Relaxed structures: R-3c Ni3C(11-23) on P63/mmc Ru(10-11)

1 cell of Ni3C(11-23) on 3 of Ru(10-11), with [01-1-1] along [2-1-1-3]; the film is strained by +2.8% and +0.8% in the plane and −1.7% along its normal. The learned potential PET-MAD placed the film on the substrate, for up to three pairs of terminations. DFT then relaxed up to 6 Å on each side of the interface, with the rest of the substrate held and the rest of the film rigid, and the same atoms of each slab alone.

The interface (12 C, 36 Ni and 36 Ru atoms), relaxed in r2SCAN+rVV10:
84
Lattice="1.3496 4.8653 0 -8.0975 0 0 0 0 35.84" pbc="T T F"
Ru -5.4 4.692 6.811
Ru -2.7 4.692 6.811
Ru -0.001 4.692 6.811
Ru -6.748 2.472 7.095
Ru -4.049 2.472 7.095
Ru -1.35 2.472 7.095
Ru -5.4 0.918 8.767
Ru -2.701 0.918 8.767
Ru -0.002 0.918 8.767
Ru -5.399 3.544 9.071
Ru -2.7 3.544 9.071
Ru 0 3.544 9.071
Ru -6.749 2.057 10.82
Ru -4.049 2.057 10.82
Ru -1.35 2.057 10.82
Ru -6.748 4.677 11.157
Ru -4.049 4.677 11.157
Ru -1.35 4.677 11.157
Ru -5.397 3.184 12.859
Ru -2.701 3.185 12.854
Ru 0.003 3.185 12.861
Ru -6.752 0.93 13.187
Ru -4.055 0.929 13.183
Ru -1.349 0.928 13.188
Ru -6.747 4.319 14.913
Ru -4.045 4.327 14.931
Ru -1.35 4.35 14.903
Ru -5.391 2.091 15.249
Ru -2.707 2.087 15.252
Ru -0.008 2.084 15.254
Ru -1.383 0.548 16.939
Ru -6.718 0.555 16.942
Ru -4.051 0.55 16.924
Ru -6.726 3.135 17.259
Ru -4.048 3.158 17.263
Ru -1.388 3.168 17.265
C -6.752 4.827 18.331
Ni -5.358 1.601 18.953
Ni -2.724 1.637 18.995
Ni 0.068 1.673 19.052
C -1.336 2.907 19.238
Ni -5.305 4.202 19.325
Ni -2.697 4.239 19.313
Ni -0.024 4.26 19.449
C -4.07 1.038 20.171
Ni -1.358 2.648 21.048
Ni -6.683 2.666 20.96
Ni -3.995 2.695 21.012
C -5.352 3.977 21.162
Ni -2.679 0.435 21.289
Ni 0.039 0.403 21.309
Ni -5.359 0.419 21.362
C 0.058 2.077 22.131
Ni -2.638 3.739 22.935
Ni 0.063 3.759 22.942
Ni -5.37 3.726 22.992
C -2.643 0.181 23.119
Ni -6.662 1.491 23.249
Ni -3.998 1.474 23.281
Ni -1.291 1.48 23.311
C -3.983 3.152 24.106
Ni -6.656 4.796 24.865
Ni -3.953 4.817 24.924
Ni -1.302 4.791 24.948
C -6.662 1.235 25.086
Ni 0.074 2.522 25.219
Ni -2.608 2.554 25.222
Ni -5.316 2.544 25.277
C 0.101 4.2 26.036
Ni -3.987 1.012 26.849
Ni -1.232 1.022 26.83
Ni -6.641 0.973 26.898
C -2.624 2.295 27.074
Ni -6.633 3.593 27.141
Ni -3.967 3.597 27.24
Ni -1.24 3.583 27.205
C -5.25 0.384 28.158
Ni -2.501 1.991 28.825
Ni -5.341 2.132 28.768
Ni 0.095 2.052 28.763
C -6.746 3.345 29.045
Ni -2.409 4.649 29.002
Ni 0.128 4.695 28.983
Ni -5.456 4.705 29.05

The strained slab of R-3c Ni3C(11-23) alone (12 C and 36 Ni atoms), relaxed in r2SCAN+rVV10:
48
Lattice="1.3496 4.8653 0 -8.0975 0 0 0 0 24" pbc="T T F"
C -0.027 0.003 6.673
Ni -2.534 1.53 7.338
Ni 0.019 1.624 7.328
C -1.326 2.91 7.329
Ni -5.488 1.636 7.392
Ni -5.379 4.23 7.529
Ni 0.007 4.186 7.627
Ni -2.653 4.13 7.655
C -4.06 1.017 8.283
Ni -6.723 2.682 9.206
Ni -4.001 2.672 9.191
Ni -1.326 2.657 9.243
C -5.354 3.97 9.369
Ni -2.687 0.407 9.521
Ni -5.34 0.384 9.568
Ni 0.023 0.383 9.598
C 0.031 2.07 10.376
Ni -2.651 3.719 11.142
Ni -5.363 3.705 11.205
Ni 0.051 3.743 11.195
C -2.655 0.168 11.338
Ni -6.659 1.479 11.472
Ni -4.011 1.459 11.496
Ni -1.31 1.475 11.555
C -3.989 3.135 12.327
Ni -6.662 4.78 13.086
Ni -3.958 4.801 13.146
Ni -1.308 4.774 13.17
C -6.668 1.219 13.308
Ni -2.614 2.538 13.444
Ni 0.069 2.506 13.441
Ni -5.322 2.528 13.498
C 0.096 4.184 14.258
Ni -6.647 0.957 15.12
Ni -3.992 0.995 15.071
Ni -1.238 1.005 15.051
C -2.63 2.278 15.296
Ni -6.638 3.576 15.363
Ni -1.245 3.566 15.427
Ni -3.972 3.581 15.462
C -5.255 0.367 16.379
Ni -2.506 1.974 17.046
Ni 0.09 2.036 16.985
Ni -5.347 2.115 16.989
Ni -2.414 4.632 17.224
Ni 0.123 4.678 17.205
C -6.751 3.328 17.267
Ni -5.461 4.689 17.272

The interface (12 C, 36 Ni and 36 Ru atoms), relaxed in r2SCAN+rVV10:
84
Lattice="1.3496 4.8653 0 -8.0975 0 0 0 0 35.84" pbc="T T F"
Ru -5.4 4.692 6.554
Ru -2.7 4.692 6.554
Ru -0.001 4.692 6.554
Ru -6.748 2.472 6.838
Ru -4.049 2.472 6.838
Ru -1.35 2.472 6.838
Ru -5.4 0.918 8.509
Ru -2.701 0.918 8.509
Ru -0.002 0.918 8.509
Ru -5.399 3.544 8.814
Ru -2.7 3.544 8.814
Ru 0 3.544 8.814
Ru -6.749 2.057 10.563
Ru -4.049 2.057 10.563
Ru -1.35 2.057 10.563
Ru -6.748 4.677 10.9
Ru -4.049 4.677 10.9
Ru -1.35 4.677 10.9
Ru -5.4 3.187 12.604
Ru -2.695 3.187 12.604
Ru 0.001 3.183 12.604
Ru -6.755 0.931 12.931
Ru -4.048 0.936 12.932
Ru -1.351 0.927 12.93
Ru -4.048 4.344 14.635
Ru -6.747 4.32 14.671
Ru -1.348 4.32 14.664
Ru -5.394 2.063 14.995
Ru -2.702 2.07 14.993
Ru -0.002 2.074 14.991
Ru -4.045 0.548 16.668
Ru -6.75 0.569 16.664
Ru -1.352 0.58 16.677
Ru -6.783 3.192 17.009
Ru -4.05 3.178 16.978
Ru -1.323 3.196 17.011
Ni -0.051 1.604 18.642
Ni -5.363 1.62 18.678
Ni -2.669 1.605 18.665
C -3.971 2.935 18.935
Ni -0.029 4.248 18.945
Ni -5.397 4.226 19.002
Ni -2.644 4.256 18.993
C -6.775 1.047 19.791
Ni -6.739 2.703 20.623
Ni -1.328 2.673 20.583
Ni -4.087 2.648 20.716
C 0.001 3.991 20.768
Ni -5.381 0.421 20.912
Ni -2.704 0.416 20.912
Ni 0.012 0.42 20.976
C -2.662 2.073 21.773
Ni -5.367 3.747 22.554
Ni 0.006 3.728 22.604
Ni -2.652 3.752 22.588
C -5.36 0.178 22.741
Ni -6.715 1.478 22.895
Ni -1.279 1.481 22.868
Ni -4.003 1.467 22.953
C -6.705 3.149 23.728
Ni -6.676 4.819 24.539
Ni -1.287 4.792 24.505
Ni -4.016 4.785 24.574
C -1.292 1.234 24.703
Ni -5.319 2.552 24.831
Ni -2.65 2.519 24.858
Ni 0.051 2.549 24.896
C -2.626 4.197 25.681
Ni -6.69 1.003 26.463
Ni -3.973 1.015 26.491
Ni -1.26 0.971 26.516
C -5.347 2.299 26.666
Ni -6.687 3.597 26.83
Ni -3.964 3.568 26.85
Ni -1.264 3.597 26.798
C -7.972 0.387 27.739
Ni -2.55 2.049 28.428
Ni 0.084 2.124 28.397
Ni -5.382 2.043 28.511
C -1.251 3.358 28.698
Ni -5.214 4.614 28.658
Ni -2.617 4.625 28.729
Ni -0.034 4.726 28.709
C -3.938 1.423 29.306

The strained slab of R-3c Ni3C(11-23) alone (12 C and 36 Ni atoms), relaxed in r2SCAN+rVV10:
48
Lattice="1.3496 4.8653 0 -8.0975 0 0 0 0 24" pbc="T T F"
Ni -5.198 1.569 6.748
C -3.916 2.954 6.725
Ni -2.711 1.59 6.785
Ni -0.178 1.641 6.782
Ni -5.324 4.141 7.023
Ni -2.667 4.24 7.007
Ni -0.104 4.269 6.96
C -6.776 1.037 7.595
Ni -6.71 2.678 8.543
Ni -4.044 2.669 8.644
Ni -1.343 2.684 8.584
C 0.042 3.979 8.708
Ni -5.405 0.427 8.888
Ni -2.701 0.393 8.929
Ni 0.066 0.393 8.924
C -2.685 2.068 9.752
Ni -5.365 3.732 10.503
Ni -2.656 3.745 10.57
Ni 0.025 3.705 10.553
C -5.365 0.173 10.7
Ni -1.278 1.461 10.826
Ni -6.72 1.467 10.859
Ni -4.009 1.465 10.935
C -6.701 3.138 11.688
Ni -6.672 4.808 12.498
Ni -4.012 4.774 12.534
Ni -1.283 4.78 12.464
C -1.288 1.223 12.662
Ni -5.314 2.541 12.79
Ni -2.646 2.508 12.817
Ni 0.055 2.538 12.855
C -2.622 4.186 13.64
Ni -6.686 0.992 14.422
Ni -3.969 1.004 14.45
Ni -1.256 0.96 14.475
C -5.343 2.288 14.625
Ni -6.683 3.586 14.789
Ni -3.96 3.557 14.809
Ni -1.26 3.586 14.757
C -7.968 0.376 15.698
Ni -2.546 2.038 16.387
Ni 0.088 2.113 16.357
Ni -5.378 2.032 16.47
Ni -5.21 4.602 16.617
C -1.247 3.347 16.657
Ni -2.613 4.614 16.688
Ni -0.03 4.715 16.668
C -3.934 1.412 17.265
